Relaxed point defects in KVO3 (Pbcm)

Each is one defect in a periodic cell, named by the atoms that it adds and removes. Nearby atoms may have rearranged, and its site needn't be the most stable one. Unless it was free, the lattice is the bulk crystal's, which may come from another functional.

One interstitial H atom (HK16O48V16, charge -1), loosely relaxed in r2SCAN:
81
Lattice="0 0 -11.3068 -10.3769 0 -5.6534 0 10.6818 -5.6534" pbc="T T T"
K -10.065 9.625 -21.253
O -8.233 7.998 -19.836
O -3.211 10.463 -18.557
O -9.54 3.853 -18.408
K -10.201 6.574 -18.379
V -7.629 8.917 -18.411
O -5.971 9.003 -18.395
O -8.26 10.44 -18.396
O -8.221 7.979 -16.988
O -3.042 8.085 -17.016
O -9.57 1.634 -15.551
V -7.913 1.769 -15.564
O -8.385 5.49 -15.567
O -6.024 6.832 -15.587
V -7.677 6.976 -15.585
K -5.09 9.412 -15.623
K -9.992 9.628 -15.574
K -5.381 4.175 -15.544
O -3.14 5.692 -15.497
V -2.475 7.204 -15.538
O -2.061 10.659 -14.435
O -8.23 7.977 -14.185
O -3.074 8.158 -14.158
O -7.324 2.707 -14.142
O -7.172 5.215 -12.788
K -4.709 6.412 -12.77
K -10.143 6.496 -12.795
V -7.649 8.917 -12.761
O -5.994 9.035 -12.791
V -2.44 9.265 -12.786
O -8.315 10.427 -12.756
K -5.506 1.1 -12.744
V -7.858 3.719 -12.74
O -9.511 3.844 -12.712
V -2.719 3.547 -12.588
O -4.392 3.681 -12.606
O -2.016 5.052 -12.615
O -0.804 9.294 -12.488
O -3.283 10.546 -12.175
O -2.947 8.004 -11.478
O -7.278 2.754 -11.323
O -8.22 7.975 -11.338
O -2.163 2.633 -11.209
H -1.895 0.436 -10.952
K -0.422 4.264 -9.992
O -3.076 5.621 -9.975
O -0.733 7.011 -9.99
V -2.397 7.123 -10.037
K -4.83 9.557 -9.992
O -7.258 0.319 -9.9
O -4.203 1.239 -9.868
O -9.559 1.744 -9.916
V -7.902 1.838 -9.907
K -5.227 4.065 -9.929
O -8.395 5.523 -9.916
O -6.008 6.831 -9.907
V -7.659 6.996 -9.924
V -2.559 1.307 -9.74
O -2.998 8.028 -8.584
O -2.064 2.688 -8.533
O -7.297 2.766 -8.489
O -4.371 3.651 -7.165
K -4.754 6.396 -7.167
V -2.471 9 -7.168
K -5.567 1.096 -7.098
V -2.702 3.564 -7.127
V -7.888 3.73 -7.075
O -2.075 5.097 -7.078
O -0.812 9.153 -7.138
K -0.17 1.248 -7.007
O -7.194 5.223 -7.039
O -7.34 2.728 -5.673
O -2.153 2.672 -5.648
O -7.227 0.27 -4.284
O -4.362 1.556 -4.167
V -2.703 1.712 -4.206
K -0.457 4.341 -4.208
O -0.812 7.082 -4.209
O -1.926 0.263 -4.107
O -2.169 2.69 -2.802
K -0.272 1.189 -1.537

One interstitial H atom (HK16O48V16, atomic moments summing to 0.9 μB), loosely relaxed in r2SCAN:
81
Lattice="0 0 -11.3068 -10.3769 0 -5.6534 0 10.6818 -5.6534" pbc="T T T"
K -10.088 9.532 -21.208
O -8.251 7.954 -19.817
O -9.612 3.748 -18.379
K -10.134 6.457 -18.381
V -7.659 8.913 -18.411
O -6.002 9.016 -18.414
O -8.313 10.427 -18.423
O -3.183 10.463 -18.279
O -8.233 7.966 -16.99
O -3.059 7.964 -16.871
O -9.602 1.571 -15.574
V -7.944 1.696 -15.562
O -8.315 5.489 -15.596
O -6.001 6.896 -15.588
V -7.659 6.999 -15.579
K -10.005 9.575 -15.599
K -5.512 4.193 -15.51
V -2.47 7.037 -15.452
K -4.917 9.514 -15.506
O -3.136 5.525 -15.391
O -8.223 7.966 -14.163
O -7.369 2.626 -14.128
O -3.045 8.014 -14.058
O -7.213 5.128 -12.8
V -7.648 8.935 -12.757
O -5.99 9.042 -12.765
O -8.31 10.444 -12.791
K -5.58 1.043 -12.682
V -2.787 3.516 -12.718
V -7.911 3.639 -12.736
O -4.439 3.616 -12.739
O -9.568 3.769 -12.736
K -10.106 6.477 -12.738
K -4.852 6.451 -12.681
V -2.457 9.028 -12.67
O -0.793 9.116 -12.696
O -3.13 10.536 -12.653
O -2.159 5.042 -12.455
O -2.234 2.51 -11.348
O -7.339 2.703 -11.301
O -8.229 7.994 -11.332
O -3.012 8.09 -11.25
H -2.787 5.251 -10.954
O -7.273 0.206 -9.968
O -8.308 5.503 -9.97
O -3.069 5.491 -10.024
O -9.595 1.61 -9.946
V -2.784 1.636 -9.86
V -7.937 1.713 -9.917
K -0.312 4.191 -9.918
O -5.996 6.919 -9.92
V -7.654 7.015 -9.931
O -2.119 0.134 -9.788
O -4.441 1.549 -9.818
K -5.52 4.214 -9.79
O -0.688 6.959 -9.802
V -2.343 7.18 -9.822
K -4.884 9.541 -9.816
O -7.383 2.63 -8.467
O -2.166 2.67 -8.515
O -3.049 7.998 -8.363
K -0.282 1.122 -7.127
V -7.953 3.624 -7.074
V -2.745 3.592 -7.075
O -4.403 3.701 -7.061
O -7.259 5.116 -7.131
K -5.542 1.08 -7.032
O -2.086 5.102 -7.034
K -4.867 6.431 -6.988
V -2.48 8.967 -6.965
O -0.817 9.085 -6.948
O -2.151 2.618 -5.677
O -7.368 2.683 -5.649
O -7.255 0.201 -4.296
K -0.313 4.224 -4.332
O -2.035 0.189 -4.162
O -4.373 1.573 -4.208
V -2.718 1.685 -4.242
O -0.809 6.925 -4.15
O -2.126 2.704 -2.862
K -0.302 1.085 -1.47

One interstitial H atom (HK32O96V32, charge +1), loosely relaxed in r2SCAN:
161
Lattice="10.3769 -10.6818 0 10.3769 10.6818 0 10.3769 0 11.3068" pbc="T T T"
O 8.219 -7.832 0.01
O 2.93 2.623 0.016
O 11.043 -9.132 1.436
V 12.751 -9.002 1.416
K 15.209 -6.48 1.392
K 10.098 -6.349 1.437
O 7.298 -5.127 1.381
O 12.457 -5.14 1.417
O 14.785 -3.753 1.409
O 9.595 -3.694 1.39
V 18.306 -3.69 1.39
V 7.935 -3.606 1.39
V 13.128 -3.635 1.408
K 15.839 -1.199 1.403
K 5.51 -1.118 1.408
K 10.702 -1.108 1.389
O 3.084 0.211 1.407
O 8.289 0.206 1.389
O 13.555 0.213 1.409
O 19.243 0.51 1.353
H 20.27 1.001 1.394
O 16.547 1.459 1.359
O 5.948 1.592 1.387
O 11.207 1.588 1.407
V 7.608 1.706 1.39
V 12.864 1.708 1.408
V 18.139 1.851 1.38
K 10.094 4.176 1.395
K 15.278 4.227 1.398
O 7.221 5.507 1.379
O 12.515 5.502 1.408
O 9.586 6.85 1.39
O 14.844 6.907 1.405
V 13.186 7.006 1.404
K 10.756 9.329 1.4
O 13.336 -8.053 2.802
O 7.349 -2.665 2.812
O 12.557 -2.662 2.815
O 17.747 -2.702 2.794
O 8.194 2.663 2.803
O 13.449 2.667 2.821
O 18.581 2.8 2.788
O 12.601 7.965 2.818
O 17.697 -0.189 4.083
K 15.254 -9.55 4.242
V 12.788 -7.062 4.229
O 11.131 -6.932 4.234
O 16.341 -6.93 4.213
O 13.478 -5.569 4.216
O 18.681 -5.548 4.198
V 7.936 -1.709 4.227
V 13.139 -1.696 4.223
V 18.331 -1.711 4.182
O 9.594 -1.596 4.229
O 14.797 -1.583 4.226
O 19.99 -1.63 4.173
O 7.265 -0.203 4.239
O 12.463 -0.194 4.23
O 22.8 -0.222 4.188
K 10.057 1.117 4.21
V 7.622 3.635 4.208
V 12.84 3.617 4.232
O 11.181 3.722 4.222
O 16.337 3.795 4.242
K 10.716 6.433 4.229
V 13.121 8.967 4.229
O 14.777 9.109 4.24
K 10.704 -4.192 4.265
K 15.885 -4.216 4.251
K 15.275 1.11 4.272
V 17.992 3.715 4.262
O 13.5 5.125 4.252
O 18.651 5.22 4.278
K 15.857 6.5 4.257
K 20.411 1.099 4.367
O 13.377 -8.016 5.633
O 12.558 -2.656 5.636
O 22.917 -2.661 5.649
O 17.733 -2.614 5.622
O 8.205 2.675 5.627
O 18.572 2.724 5.637
O 17.739 8.023 5.649
O 13.407 2.66 5.656
V 18.004 -8.946 7.047
K 15.222 -6.442 7.037
K 20.439 -6.44 7.005
O 12.453 -5.117 7.047
O 17.614 -5.102 6.996
O 19.96 -3.732 7.024
V 18.303 -3.605 7.024
K 10.69 -1.132 7.018
O 18.683 0.242 6.986
O 23.866 0.2 7.05
O 16.34 1.613 7.037
V 17.997 1.737 7.046
K 15.886 9.568 7.037
O 16.347 -9.072 7.051
O 14.784 -3.726 7.06
V 13.126 -3.613 7.055
V 23.5 -3.617 7.064
K 15.875 -1.109 7.068
K 21.06 -1.129 7.098
O 8.313 0.241 7.097
O 13.477 0.199 7.076
O 11.152 1.598 7.053
O 21.536 1.592 7.069
V 12.809 1.705 7.062
V 23.194 1.703 7.06
K 15.223 4.237 7.078
K 20.443 4.23 7.097
O 12.452 5.559 7.077
O 17.625 5.564 7.069
O 19.967 6.942 7.064
O 14.781 6.953 7.066
V 18.309 7.063 7.064
O 17.728 -2.652 8.445
O 18.573 -7.96 8.461
O 12.544 -2.655 8.468
O 22.928 -2.66 8.48
O 13.373 2.663 8.49
O 18.578 2.672 8.468
O 23.787 2.66 8.467
O 17.735 8.044 8.471
K 10.023 1.097 9.738
V 17.996 -6.953 9.826
O 16.341 -6.887 9.849
O 18.634 -5.439 9.769
O 17.639 -0.192 9.846
O 21.494 -6.93 9.872
O 23.848 -5.579 9.919
K 15.857 -4.176 9.855
K 21.069 -4.196 9.857
V 13.122 -1.71 9.89
V 18.305 -1.699 9.863
V 23.514 -1.704 9.893
O 14.777 -1.563 9.88
O 19.964 -1.59 9.856
O 25.172 -1.589 9.891
O 12.417 -0.22 9.937
O 22.836 -0.203 9.895
K 15.245 1.137 9.889
K 20.432 1.123 9.894
K 25.654 1.108 9.852
V 12.773 3.615 9.892
V 17.997 3.637 9.884
V 23.217 3.616 9.889
O 21.558 3.721 9.895
O 16.339 3.751 9.878
O 18.678 5.137 9.88
O 23.878 5.124 9.874
K 21.093 6.432 9.868
K 15.88 6.467 9.867
V 18.336 8.963 9.901
O 19.994 9.044 9.905
O 28.079 -0.194 9.973
O 17.724 -2.651 11.284
O 22.934 -2.675 11.299
O 28.126 -2.688 11.302
O 18.574 2.669 11.29
O 23.824 2.666 11.3
O 22.979 7.961 11.294
